Relaxed structures from a DFT study of these cases:
- WF6 adsorbed on methylated amorphous SiO2 (a model of SiOCH), with 2.8 Si-CH3 and 1.4 OH per nm²
- the reaction O-H* + WF6 → O-WF5* + HF on methylated amorphous SiO2 (a model of SiOCH), with 2.8 Si-CH3 and 1.4 OH per nm²
- the reaction WF6 → WF5* + F* (opening one of the surface's Si-O bonds) on methylated amorphous SiO2 (a model of SiOCH), with 2.8 Si-CH3 and 1.4 OH per nm²

They can include metastable forms and reference structures, such as a clean host or a free molecule. Learned potentials proposed many of the starting structures, and made any amorphous part.

A slab (C4F6H20O56Si29W), relaxed in r2SCAN+rVV10 with the first 34 atoms held:
116
Lattice="12.0481 0 0 -0.1842 12.0409 0 0 0 30" pbc="T T F"
H 6.495 8.504 6
H 1.397 2.37 6.221
H 5.891 4.253 6.189
H 11.44 11.547 6.236
O 0.269 11.59 6.618
O 0.771 2.226 6.933
O 8.161 3.645 7.092
H 10.634 4.226 7.212
Si 6.606 3.958 7.436
Si 6.571 8.685 7.449
Si 0.771 0.764 7.654
O 7.192 10.182 7.744
H 2.94 4.14 7.884
Si 9.444 3.98 8.027
O 5.941 2.668 8.148
O 7.549 7.546 8.092
O 5.076 8.57 8.086
O 2.237 0.405 8.21
O 6.488 5.182 8.481
O 9.145 0.083 8.704
O 11.695 0.874 8.784
O 9.067 5.368 8.81
O 3.884 10.753 8.875
O 9.703 2.679 8.951
Si 7.654 6.183 8.968
Si 7.948 10.878 9
Si 3.326 0.06 9.346
Si 10.2 1.178 9.301
Si 4.285 9.267 9.312
O 8.806 9.659 9.647
O 2.968 8.441 9.835
O 6.863 11.426 10.101
O 5.329 9.28 10.562
O 2.308 11.819 10.685
Si 3.011 4.298 9.333
O 3 5.891 9.484
O 4.474 1.164 9.663
Si 5.368 2.515 9.672
O 4.381 3.745 9.99
O 1.795 3.593 10.146
O 7.302 6.467 10.514
Si 2.843 7.028 10.591
O 6.537 2.63 10.815
O 10.331 1.089 10.903
Si 9.201 9.479 11.212
O 1.406 6.804 11.314
O 10.682 10.023 11.471
O 11.73 3.264 11.562
O 4.13 7.04 11.592
Si 1.302 3.319 11.667
O 9.017 7.967 11.72
Si 7.095 11.47 11.715
Si 10.473 2.327 11.938
O 9.048 3.154 11.879
Si 4.968 8.407 11.922
Si 7.583 2.414 12.042
Si 7.67 7.092 11.95
Si 2.003 0.296 12.125
O 7.94 0.849 12.059
O 8.18 10.355 12.097
O 1.969 1.929 12.206
O 0.312 11.837 12.328
O 6.409 7.97 12.517
O 1.711 4.578 12.636
O 5.868 11.277 12.749
Si 1.17 6.119 12.776
Si 11.446 10.595 12.77
O 3.985 9.258 12.879
O 7.988 5.958 13.029
O 0.306 9.352 13.254
O 2.733 11.621 13.254
O 10.769 1.794 13.42
O 11.719 6.1 13.401
O 7.082 2.754 13.547
H 9.24 3.91 13.752
O 1.943 7.17 13.764
O 10.427 11.216 13.889
Si 3.354 10.292 13.96
Si 1.143 8.486 14.343
Si 5.969 11.252 14.416
Si 10.33 0.675 14.505
F 3.777 2.144 14.509
O 9.178 4.301 14.633
Si 8.496 5.788 14.57
H 7.036 9.103 14.703
H 8.267 10.356 14.722
O 8.793 1.01 14.845
Si 7.398 1.867 14.919
F 1.307 2.811 14.939
O 9.695 6.847 14.923
O 2.263 9.514 14.885
O 6.251 0.725 14.951
Si 11.284 6.512 14.958
C 7.26 10.112 15.05
O 4.522 10.749 14.953
H 6.222 5.496 15.437
O 0.047 7.893 15.371
C 7.104 6.066 15.733
H 6.837 7.125 15.727
F 2.155 0.584 15.912
O 11.177 0.837 15.875
H 11.399 4.239 15.916
H 11.934 0.263 16.009
W 2.731 2.34 15.998
F 3.264 4.098 16.116
H 7.233 10.117 16.142
C 11.763 5.23 16.183
H 0.803 5.203 16.276
C 7.263 2.788 16.498
H 6.385 3.434 16.516
H 8.147 3.383 16.71
H 7.366 5.799 16.757
F 4.131 1.811 17.062
H 11.364 5.494 17.165
H 7.138 2.044 17.288
F 1.695 2.597 17.497

A slab (C4F6H20O56Si29W), relaxed in r2SCAN+rVV10 with the first 34 atoms held:
116
Lattice="12.0481 0 0 -0.1842 12.0409 0 0 0 30" pbc="T T F"
H 6.495 8.504 6
H 1.397 2.37 6.221
H 5.891 4.253 6.189
H 11.44 11.547 6.236
O 0.269 11.59 6.618
O 0.771 2.226 6.933
O 8.161 3.645 7.092
H 10.634 4.226 7.212
Si 6.606 3.958 7.436
Si 6.571 8.685 7.449
Si 0.771 0.764 7.654
O 7.192 10.182 7.744
H 2.94 4.14 7.884
Si 9.444 3.98 8.027
O 5.941 2.668 8.148
O 7.549 7.546 8.092
O 5.076 8.57 8.086
O 2.237 0.405 8.21
O 6.488 5.182 8.481
O 9.145 0.083 8.704
O 11.695 0.874 8.784
O 9.067 5.368 8.81
O 3.884 10.753 8.875
O 9.703 2.679 8.951
Si 7.654 6.183 8.968
Si 7.948 10.878 9
Si 3.326 0.06 9.346
Si 10.2 1.178 9.301
Si 4.285 9.267 9.312
O 8.806 9.659 9.647
O 2.968 8.441 9.835
O 6.863 11.426 10.101
O 5.329 9.28 10.562
O 2.308 11.819 10.685
Si 3.012 4.297 9.333
O 2.997 5.891 9.485
O 4.473 1.164 9.663
Si 5.368 2.516 9.673
O 4.382 3.746 9.99
O 1.798 3.59 10.146
O 7.301 6.466 10.513
Si 2.841 7.028 10.591
O 6.537 2.628 10.816
O 10.33 1.089 10.903
Si 9.199 9.479 11.212
O 1.403 6.806 11.314
O 10.68 10.024 11.473
O 11.729 3.265 11.557
O 4.13 7.039 11.591
Si 1.301 3.319 11.666
O 9.017 7.966 11.719
Si 7.094 11.47 11.715
Si 10.473 2.327 11.936
O 9.047 3.152 11.881
Si 7.671 7.09 11.949
Si 4.969 8.405 11.922
Si 7.583 2.412 12.043
Si 2.002 0.296 12.125
O 7.941 0.847 12.061
O 8.176 10.352 12.098
O 1.967 1.929 12.208
O 0.311 11.837 12.325
O 6.409 7.967 12.517
O 1.709 4.579 12.633
O 5.867 11.279 12.749
Si 1.167 6.12 12.775
Si 11.444 10.597 12.772
O 3.987 9.257 12.88
O 7.992 5.954 13.026
O 0.305 9.354 13.256
O 2.73 11.618 13.252
O 10.774 1.797 13.419
O 11.716 6.1 13.401
O 7.081 2.752 13.548
H 9.244 3.907 13.751
O 1.94 7.17 13.764
O 10.427 11.221 13.89
Si 3.354 10.291 13.96
Si 1.141 8.487 14.344
Si 5.969 11.25 14.416
Si 10.334 0.681 14.507
F 3.786 2.112 14.502
O 9.181 4.299 14.632
Si 8.496 5.784 14.568
H 7.06 9.105 14.662
O 8.799 1.019 14.847
H 8.27 10.376 14.753
Si 7.4 1.868 14.922
O 9.693 6.843 14.924
O 2.263 9.513 14.885
O 6.258 0.721 14.954
F 1.342 2.841 14.959
Si 11.283 6.511 14.958
C 7.258 10.107 15.046
O 4.52 10.751 14.953
H 6.229 5.459 15.431
O 0.045 7.893 15.372
C 7.093 6.058 15.72
H 6.799 7.109 15.681
F 2.128 0.584 15.902
O 11.178 0.843 15.878
H 11.401 4.238 15.918
H 11.969 0.313 15.989
W 2.76 2.321 16.004
F 3.349 4.061 16.137
H 7.201 10.077 16.137
C 11.764 5.229 16.184
H 0.804 5.204 16.276
C 7.259 2.787 16.501
H 6.36 3.403 16.534
H 8.125 3.411 16.703
H 7.352 5.825 16.753
F 4.148 1.732 17.052
H 11.364 5.494 17.166
H 7.171 2.039 17.292
F 1.741 2.596 17.511

A slab (C4F6H20O56Si29W), relaxed in r2SCAN+rVV10 with the first 34 atoms held:
116
Lattice="12.0481 0 0 -0.1842 12.0409 0 0 0 30" pbc="T T F"
H 6.495 8.504 6
H 1.397 2.37 6.221
H 5.891 4.253 6.189
H 11.44 11.547 6.236
O 0.269 11.59 6.618
O 0.771 2.226 6.933
O 8.161 3.645 7.092
H 10.634 4.226 7.212
Si 6.606 3.958 7.436
Si 6.571 8.685 7.449
Si 0.771 0.764 7.654
O 7.192 10.182 7.744
H 2.94 4.14 7.884
Si 9.444 3.98 8.027
O 5.941 2.668 8.148
O 7.549 7.546 8.092
O 5.076 8.57 8.086
O 2.237 0.405 8.21
O 6.488 5.182 8.481
O 9.145 0.083 8.704
O 11.695 0.874 8.784
O 9.067 5.368 8.81
O 3.884 10.753 8.875
O 9.703 2.679 8.951
Si 7.654 6.183 8.968
Si 7.948 10.878 9
Si 3.326 0.06 9.346
Si 10.2 1.178 9.301
Si 4.285 9.267 9.312
O 8.806 9.659 9.647
O 2.968 8.441 9.835
O 6.863 11.426 10.101
O 5.329 9.28 10.562
O 2.308 11.819 10.685
Si 3.012 4.298 9.333
O 3 5.892 9.484
O 4.474 1.164 9.663
Si 5.368 2.515 9.672
O 4.381 3.745 9.99
O 1.796 3.593 10.146
O 7.301 6.467 10.513
Si 2.842 7.028 10.591
O 6.537 2.629 10.815
O 10.33 1.089 10.903
Si 9.2 9.479 11.212
O 1.404 6.804 11.312
O 10.68 10.023 11.473
O 11.729 3.265 11.558
O 4.13 7.04 11.592
Si 1.3 3.319 11.666
O 9.016 7.966 11.719
Si 7.094 11.47 11.715
Si 10.473 2.327 11.937
O 9.047 3.153 11.881
Si 7.67 7.091 11.95
Si 4.968 8.407 11.922
Si 7.582 2.413 12.043
Si 2.001 0.296 12.125
O 7.941 0.848 12.059
O 8.177 10.353 12.097
O 1.968 1.929 12.205
O 0.31 11.837 12.324
O 6.409 7.968 12.517
O 1.708 4.578 12.636
O 5.867 11.28 12.749
Si 1.167 6.12 12.773
Si 11.445 10.597 12.771
O 3.986 9.259 12.879
O 7.991 5.956 13.026
O 0.306 9.354 13.256
O 2.727 11.619 13.255
O 10.773 1.795 13.419
O 11.715 6.104 13.396
O 7.08 2.753 13.547
H 9.239 3.907 13.747
O 1.94 7.17 13.762
O 10.428 11.218 13.891
Si 3.353 10.292 13.961
Si 1.142 8.486 14.344
Si 5.968 11.252 14.416
Si 10.332 0.678 14.506
F 3.778 2.114 14.5
O 9.182 4.299 14.629
Si 8.496 5.784 14.567
H 7.047 9.104 14.685
H 8.267 10.367 14.731
O 8.795 1.014 14.841
Si 7.4 1.868 14.921
F 1.315 2.803 14.942
O 9.693 6.843 14.925
O 2.264 9.511 14.886
O 6.254 0.724 14.955
Si 11.283 6.51 14.955
C 7.259 10.111 15.047
O 4.52 10.751 14.953
H 6.225 5.469 15.428
O 0.045 7.892 15.37
C 7.094 6.06 15.72
H 6.807 7.113 15.689
F 2.154 0.589 15.937
O 11.174 0.843 15.878
H 11.412 4.233 15.902
H 11.946 0.29 16.008
W 2.747 2.34 15.995
F 3.296 4.096 16.079
H 7.223 10.101 16.138
C 11.769 5.224 16.174
H 0.81 5.204 16.267
C 7.269 2.787 16.5
H 6.382 3.419 16.532
H 8.147 3.395 16.702
H 7.351 5.819 16.752
F 4.148 1.811 17.059
H 11.368 5.481 17.158
H 7.168 2.041 17.291
F 1.726 2.632 17.498

A slab (C4F6H20O56Si29W), relaxed in r2SCAN+rVV10 with the first 34 atoms held:
116
Lattice="12.0481 0 0 -0.1842 12.0409 0 0 0 30" pbc="T T F"
H 6.495 8.504 6
H 1.397 2.37 6.221
H 5.891 4.253 6.189
H 11.44 11.547 6.236
O 0.269 11.59 6.618
O 0.771 2.226 6.933
O 8.161 3.645 7.092
H 10.634 4.226 7.212
Si 6.606 3.958 7.436
Si 6.571 8.685 7.449
Si 0.771 0.764 7.654
O 7.192 10.182 7.744
H 2.94 4.14 7.884
Si 9.444 3.98 8.027
O 5.941 2.668 8.148
O 7.549 7.546 8.092
O 5.076 8.57 8.086
O 2.237 0.405 8.21
O 6.488 5.182 8.481
O 9.145 0.083 8.704
O 11.695 0.874 8.784
O 9.067 5.368 8.81
O 3.884 10.753 8.875
O 9.703 2.679 8.951
Si 7.654 6.183 8.968
Si 7.948 10.878 9
Si 3.326 0.06 9.346
Si 10.2 1.178 9.301
Si 4.285 9.267 9.312
O 8.806 9.659 9.647
O 2.968 8.441 9.835
O 6.863 11.426 10.101
O 5.329 9.28 10.562
O 2.308 11.819 10.685
Si 3.012 4.3 9.332
O 3.004 5.894 9.478
O 4.473 1.164 9.662
Si 5.366 2.515 9.671
O 4.382 3.745 9.99
O 1.797 3.6 10.149
O 7.303 6.465 10.514
Si 2.844 7.027 10.588
O 6.536 2.625 10.813
O 10.328 1.092 10.904
Si 9.202 9.482 11.213
O 1.406 6.799 11.307
O 10.679 10.031 11.482
O 11.729 3.266 11.556
O 4.132 7.037 11.589
Si 1.302 3.32 11.668
O 9.018 7.967 11.719
Si 7.094 11.47 11.715
Si 10.469 2.334 11.932
O 9.042 3.157 11.874
Si 7.673 7.091 11.949
Si 4.969 8.404 11.921
Si 7.58 2.413 12.039
Si 2.004 0.296 12.127
O 7.941 0.847 12.065
O 8.174 10.351 12.097
O 1.973 1.929 12.201
O 0.313 11.84 12.334
O 6.41 7.966 12.517
O 1.702 4.578 12.643
O 5.865 11.278 12.747
Si 1.165 6.122 12.771
Si 11.439 10.606 12.785
O 3.986 9.255 12.877
O 7.997 5.956 13.026
O 2.741 11.619 13.249
O 0.287 9.358 13.276
O 10.757 1.812 13.42
O 11.709 6.107 13.388
O 7.074 2.756 13.542
H 9.229 3.899 13.757
O 1.933 7.174 13.759
O 10.408 11.236 13.886
Si 3.354 10.288 13.96
Si 1.137 8.489 14.352
Si 5.969 11.246 14.412
Si 10.325 0.688 14.502
F 3.802 2.177 14.56
O 9.171 4.293 14.638
Si 8.494 5.784 14.57
H 7.076 9.111 14.656
H 8.278 10.389 14.752
O 8.791 1.038 14.864
Si 7.381 1.873 14.917
F 1.289 2.665 14.92
Si 11.286 6.507 14.95
O 9.695 6.834 14.934
O 2.268 9.507 14.884
O 6.249 0.719 14.951
C 7.267 10.113 15.042
O 4.527 10.737 14.952
H 6.226 5.462 15.428
O 0.049 7.879 15.381
C 7.087 6.065 15.716
H 6.79 7.115 15.665
O 11.253 0.76 15.828
H 11.412 4.218 15.829
F 2.323 0.47 15.911
W 2.703 2.257 16.022
C 11.773 5.195 16.144
H 7.208 10.08 16.133
F 3.108 4.051 16.191
H 0.813 5.166 16.234
H 11.114 1.495 16.429
C 7.221 2.796 16.494
H 6.307 3.389 16.522
H 8.067 3.445 16.697
H 7.34 5.844 16.753
H 11.369 5.42 17.134
F 4.097 1.872 17.157
H 7.146 2.051 17.29
F 1.556 2.418 17.461

A slab (C4F6H20O56Si29W), relaxed in r2SCAN+rVV10 with the first 34 atoms held:
116
Lattice="12.0481 0 0 -0.1842 12.0409 0 0 0 30" pbc="T T F"
H 6.495 8.504 6
H 1.397 2.37 6.221
H 5.891 4.253 6.189
H 11.44 11.547 6.236
O 0.269 11.59 6.618
O 0.771 2.226 6.933
O 8.161 3.645 7.092
H 10.634 4.226 7.212
Si 6.606 3.958 7.436
Si 6.571 8.685 7.449
Si 0.771 0.764 7.654
O 7.192 10.182 7.744
H 2.94 4.14 7.884
Si 9.444 3.98 8.027
O 5.941 2.668 8.148
O 7.549 7.546 8.092
O 5.076 8.57 8.086
O 2.237 0.405 8.21
O 6.488 5.182 8.481
O 9.145 0.083 8.704
O 11.695 0.874 8.784
O 9.067 5.368 8.81
O 3.884 10.753 8.875
O 9.703 2.679 8.951
Si 7.654 6.183 8.968
Si 7.948 10.878 9
Si 3.326 0.06 9.346
Si 10.2 1.178 9.301
Si 4.285 9.267 9.312
O 8.806 9.659 9.647
O 2.968 8.441 9.835
O 6.863 11.426 10.101
O 5.329 9.28 10.562
O 2.308 11.819 10.685
Si 3.017 4.3 9.331
O 3.004 5.893 9.475
O 4.471 1.166 9.662
Si 5.366 2.515 9.67
O 4.387 3.749 9.989
O 1.807 3.589 10.15
O 7.307 6.461 10.516
Si 2.846 7.026 10.587
O 6.535 2.624 10.812
O 10.33 1.093 10.903
Si 9.203 9.477 11.211
O 1.406 6.793 11.302
O 11.729 3.275 11.54
O 10.687 10.015 11.475
O 4.134 7.034 11.585
Si 1.303 3.318 11.666
O 9.017 7.965 11.718
Si 7.095 11.467 11.715
Si 10.468 2.348 11.912
O 9.038 3.159 11.871
Si 4.968 8.404 11.92
Si 7.575 2.411 12.04
Si 7.672 7.09 11.954
Si 2.006 0.289 12.134
O 7.943 0.848 12.06
O 8.186 10.358 12.094
O 1.953 1.924 12.221
O 0.315 11.824 12.336
O 6.409 7.967 12.515
O 1.693 4.572 12.645
O 5.868 11.273 12.744
Si 1.16 6.12 12.767
Si 11.445 10.585 12.779
O 3.978 9.257 12.865
O 7.996 5.962 13.037
O 0.278 9.344 13.298
O 2.733 11.616 13.265
O 10.774 1.817 13.403
O 11.703 6.108 13.377
O 7.073 2.757 13.542
H 9.198 3.905 13.712
O 1.933 7.167 13.754
O 10.398 11.23 13.867
Si 3.355 10.28 13.964
Si 10.28 0.679 14.433
Si 1.139 8.474 14.369
Si 5.966 11.244 14.414
O 9.175 4.275 14.605
Si 8.5 5.769 14.578
H 7.02 9.101 14.702
H 8.269 10.338 14.717
O 8.773 1.011 14.826
O 6.228 0.727 14.931
Si 7.369 1.869 14.919
O 2.277 9.489 14.883
O 4.53 10.722 14.949
Si 11.298 6.479 14.954
O 9.707 6.806 14.955
C 7.26 10.109 15.043
O 0.062 7.846 15.394
H 6.242 5.425 15.457
H 11.979 1.58 15.684
C 7.102 6.032 15.737
H 6.799 7.081 15.701
O 11.266 0.935 15.758
H 11.317 4.196 15.855
H 0.845 4.999 16.061
C 11.809 5.135 16.102
H 7.242 10.116 16.136
C 7.267 2.757 16.515
H 6.335 3.315 16.609
F 0.369 10.944 16.593
H 8.107 3.421 16.692
F 9.789 11.159 16.658
H 7.371 5.805 16.769
H 11.554 5.4 17.13
H 7.27 1.987 17.291
F 0.699 1.08 17.648
W 11.211 11.821 17.696
F 10.119 1.073 18.064
F 10.995 10.122 18.393
F 11.586 12.034 19.494

A slab (C4F6H20O56Si29W), relaxed in r2SCAN+rVV10 with the first 34 atoms held:
116
Lattice="12.0481 0 0 -0.1842 12.0409 0 0 0 30" pbc="T T F"
H 6.495 8.504 6
H 1.397 2.37 6.221
H 5.891 4.253 6.189
H 11.44 11.547 6.236
O 0.269 11.59 6.618
O 0.771 2.226 6.933
O 8.161 3.645 7.092
H 10.634 4.226 7.212
Si 6.606 3.958 7.436
Si 6.571 8.685 7.449
Si 0.771 0.764 7.654
O 7.192 10.182 7.744
H 2.94 4.14 7.884
Si 9.444 3.98 8.027
O 5.941 2.668 8.148
O 7.549 7.546 8.092
O 5.076 8.57 8.086
O 2.237 0.405 8.21
O 6.488 5.182 8.481
O 9.145 0.083 8.704
O 11.695 0.874 8.784
O 9.067 5.368 8.81
O 3.884 10.753 8.875
O 9.703 2.679 8.951
Si 7.654 6.183 8.968
Si 7.948 10.878 9
Si 3.326 0.06 9.346
Si 10.2 1.178 9.301
Si 4.285 9.267 9.312
O 8.806 9.659 9.647
O 2.968 8.441 9.835
O 6.863 11.426 10.101
O 5.329 9.28 10.562
O 2.308 11.819 10.685
Si 3.012 4.298 9.333
O 3 5.892 9.483
O 4.473 1.164 9.664
Si 5.368 2.515 9.672
O 4.381 3.745 9.99
O 1.796 3.594 10.146
O 7.301 6.467 10.513
Si 2.843 7.028 10.591
O 6.537 2.629 10.816
O 10.33 1.089 10.903
Si 9.2 9.479 11.212
O 1.405 6.804 11.312
O 10.68 10.023 11.472
O 11.729 3.264 11.559
O 4.13 7.04 11.592
Si 1.3 3.32 11.666
O 9.016 7.966 11.719
Si 7.094 11.47 11.715
Si 10.473 2.327 11.937
O 9.047 3.152 11.881
Si 7.67 7.091 11.95
Si 4.968 8.407 11.922
Si 7.582 2.413 12.043
Si 2.002 0.297 12.124
O 7.941 0.848 12.059
O 8.178 10.353 12.098
O 1.969 1.929 12.205
O 0.311 11.838 12.325
O 6.409 7.968 12.517
O 1.708 4.578 12.637
O 5.867 11.28 12.75
Si 1.167 6.12 12.774
Si 11.445 10.596 12.77
O 3.985 9.259 12.879
O 7.992 5.956 13.026
O 0.307 9.353 13.253
O 2.729 11.621 13.255
O 10.772 1.793 13.419
O 11.715 6.104 13.397
O 7.08 2.752 13.548
H 9.237 3.907 13.747
O 1.94 7.17 13.763
O 10.428 11.216 13.89
Si 3.353 10.292 13.96
Si 1.142 8.487 14.343
Si 5.968 11.252 14.416
Si 10.332 0.676 14.506
F 3.78 2.131 14.499
O 9.181 4.299 14.629
Si 8.496 5.784 14.568
H 7.049 9.105 14.68
H 8.268 10.369 14.741
O 8.796 1.012 14.842
Si 7.4 1.867 14.921
F 1.31 2.797 14.93
O 9.693 6.842 14.926
O 2.263 9.513 14.885
O 6.254 0.724 14.955
Si 11.283 6.512 14.956
C 7.258 10.11 15.048
O 4.52 10.75 14.953
H 6.228 5.461 15.43
O 0.044 7.894 15.37
C 7.092 6.06 15.718
H 6.798 7.111 15.677
F 2.168 0.591 15.931
O 11.176 0.839 15.877
H 11.406 4.236 15.908
H 11.941 0.276 16.009
W 2.741 2.348 15.989
F 3.27 4.109 16.074
H 7.213 10.095 16.139
C 11.771 5.226 16.175
H 0.811 5.2 16.258
C 7.269 2.787 16.501
H 6.384 3.422 16.53
H 8.148 3.391 16.706
H 7.35 5.83 16.752
F 4.146 1.839 17.056
H 11.38 5.487 17.161
H 7.162 2.041 17.292
F 1.713 2.628 17.489

A slab (C4H20O56Si29), relaxed in r2SCAN+rVV10 with the first 34 atoms held:
109
Lattice="12.0481 0 0 -0.1842 12.0409 0 0 0 30" pbc="T T F"
H 6.495 8.504 6
H 1.397 2.37 6.221
H 5.891 4.253 6.189
H 11.44 11.547 6.236
O 0.269 11.59 6.618
O 0.771 2.226 6.933
O 8.161 3.645 7.092
H 10.634 4.226 7.212
Si 6.606 3.958 7.436
Si 6.571 8.685 7.449
Si 0.771 0.764 7.654
O 7.192 10.182 7.744
H 2.94 4.14 7.884
Si 9.444 3.98 8.027
O 5.941 2.668 8.148
O 7.549 7.546 8.092
O 5.076 8.57 8.086
O 2.237 0.405 8.21
O 6.488 5.182 8.481
O 9.145 0.083 8.704
O 11.695 0.874 8.784
O 9.067 5.368 8.81
O 3.884 10.753 8.875
O 9.703 2.679 8.951
Si 7.654 6.183 8.968
Si 7.948 10.878 9
Si 3.326 0.06 9.346
Si 10.2 1.178 9.301
Si 4.285 9.267 9.312
O 8.806 9.659 9.647
O 2.968 8.441 9.835
O 6.863 11.426 10.101
O 5.329 9.28 10.562
O 2.308 11.819 10.685
Si 3.013 4.297 9.332
O 3.007 5.892 9.472
O 4.473 1.164 9.663
Si 5.367 2.515 9.67
O 4.383 3.745 9.99
O 1.8 3.595 10.151
O 7.306 6.466 10.515
Si 2.848 7.024 10.582
O 6.538 2.63 10.808
O 10.325 1.085 10.903
Si 9.201 9.482 11.212
O 1.408 6.794 11.296
O 10.681 10.027 11.474
O 11.729 3.255 11.551
O 4.136 7.033 11.583
Si 1.3 3.314 11.669
O 9.018 7.969 11.721
Si 7.092 11.468 11.715
Si 10.469 2.325 11.933
O 9.044 3.152 11.876
Si 4.968 8.402 11.918
Si 7.578 2.414 12.038
Si 7.673 7.092 11.952
Si 2.008 0.295 12.131
O 7.931 0.848 12.062
O 8.181 10.356 12.097
O 1.97 1.928 12.217
O 0.316 11.833 12.331
O 6.408 7.967 12.518
O 1.69 4.574 12.643
O 5.863 11.265 12.744
Si 1.161 6.12 12.758
Si 11.441 10.599 12.776
O 3.973 9.249 12.867
O 7.998 5.962 13.032
O 0.287 9.35 13.272
O 2.734 11.619 13.264
O 10.764 1.8 13.419
O 11.702 6.122 13.364
O 7.07 2.762 13.538
H 9.221 3.894 13.744
O 1.935 7.167 13.749
O 10.423 11.226 13.893
Si 3.354 10.281 13.957
Si 1.137 8.477 14.344
Si 5.964 11.249 14.41
Si 10.311 0.684 14.503
O 9.169 4.283 14.627
Si 8.499 5.774 14.573
H 7.06 9.117 14.701
H 8.276 10.384 14.732
O 8.77 1.011 14.828
O 6.22 0.731 14.926
Si 7.374 1.867 14.908
Si 11.296 6.485 14.94
O 9.706 6.816 14.947
O 2.259 9.506 14.882
O 4.529 10.715 14.949
C 7.27 10.128 15.051
H 6.23 5.465 15.434
O 0.056 7.862 15.377
C 7.099 6.055 15.726
H 6.815 7.109 15.695
H 11.442 4.173 15.776
O 11.135 0.864 15.884
H 11.924 0.338 16.022
H 0.866 5.103 16.124
C 11.823 5.146 16.083
H 7.233 10.129 16.143
C 7.242 2.771 16.495
H 6.342 3.384 16.536
H 8.11 3.392 16.699
H 7.357 5.812 16.757
H 11.467 5.352 17.095
H 7.161 2.015 17.279

A slab (C4F5H19O56Si29W), relaxed in r2SCAN+rVV10 with the first 34 atoms held:
114
Lattice="12.0481 0 0 -0.1842 12.0409 0 0 0 30" pbc="T T F"
H 6.495 8.504 6
H 1.397 2.37 6.221
H 5.891 4.253 6.189
H 11.44 11.547 6.236
O 0.269 11.59 6.618
O 0.771 2.226 6.933
O 8.161 3.645 7.092
H 10.634 4.226 7.212
Si 6.606 3.958 7.436
Si 6.571 8.685 7.449
Si 0.771 0.764 7.654
O 7.192 10.182 7.744
H 2.94 4.14 7.884
Si 9.444 3.98 8.027
O 5.941 2.668 8.148
O 7.549 7.546 8.092
O 5.076 8.57 8.086
O 2.237 0.405 8.21
O 6.488 5.182 8.481
O 9.145 0.083 8.704
O 11.695 0.874 8.784
O 9.067 5.368 8.81
O 3.884 10.753 8.875
O 9.703 2.679 8.951
Si 7.654 6.183 8.968
Si 7.948 10.878 9
Si 3.326 0.06 9.346
Si 10.2 1.178 9.301
Si 4.285 9.267 9.312
O 8.806 9.659 9.647
O 2.968 8.441 9.835
O 6.863 11.426 10.101
O 5.329 9.28 10.562
O 2.308 11.819 10.685
Si 3.015 4.298 9.331
O 3.003 5.892 9.469
O 4.472 1.165 9.661
Si 5.365 2.515 9.668
O 4.386 3.749 9.989
O 1.806 3.588 10.15
O 7.312 6.462 10.517
Si 2.85 7.024 10.583
O 6.537 2.622 10.806
O 10.331 1.093 10.905
Si 9.207 9.481 11.211
O 1.41 6.794 11.297
O 11.734 3.27 11.547
O 10.687 10.029 11.478
O 4.143 7.028 11.576
Si 1.309 3.315 11.67
O 9.025 7.969 11.718
Si 7.095 11.467 11.715
Si 10.468 2.35 11.913
O 9.038 3.161 11.864
Si 4.974 8.397 11.918
Si 7.576 2.413 12.033
Si 7.681 7.09 11.953
Si 2.016 0.288 12.14
O 7.941 0.848 12.065
O 8.187 10.358 12.095
O 1.964 1.923 12.218
O 0.325 11.823 12.362
O 6.417 7.965 12.514
O 1.701 4.575 12.641
O 5.869 11.266 12.745
Si 1.165 6.121 12.761
Si 11.44 10.592 12.789
O 3.987 9.236 12.875
O 8.01 5.961 13.034
O 2.764 11.6 13.239
O 0.25 9.34 13.319
O 10.752 1.827 13.411
O 11.706 6.109 13.365
O 7.065 2.762 13.532
H 9.217 3.899 13.736
O 1.933 7.173 13.747
O 10.384 11.241 13.872
Si 3.36 10.27 13.961
Si 10.264 0.694 14.438
Si 1.132 8.469 14.374
Si 5.962 11.247 14.413
O 9.152 4.266 14.627
Si 8.5 5.769 14.579
H 7.057 9.121 14.726
H 8.28 10.379 14.724
O 8.757 1.022 14.849
O 6.21 0.733 14.922
Si 7.346 1.881 14.911
Si 11.307 6.456 14.949
O 2.266 9.497 14.879
O 9.717 6.794 14.958
O 4.536 10.704 14.953
C 7.275 10.137 15.057
H 6.227 5.464 15.427
O 0.071 7.82 15.403
F 1.754 0.667 15.671
H 11.449 4.125 15.711
C 7.095 6.053 15.724
H 6.811 7.107 15.69
O 11.187 0.852 15.795
H 0.865 5.041 16.118
C 11.823 5.087 16.061
H 7.248 10.153 16.15
C 7.213 2.777 16.501
F 0.112 10.68 16.521
H 6.288 3.35 16.562
H 8.057 3.432 16.692
H 7.346 5.813 16.757
W 0.473 0.423 16.988
H 11.453 5.249 17.076
H 7.176 2.015 17.283
F 0.702 2.177 17.517
F 1.665 11.942 18.111
F 11.329 0.189 18.377
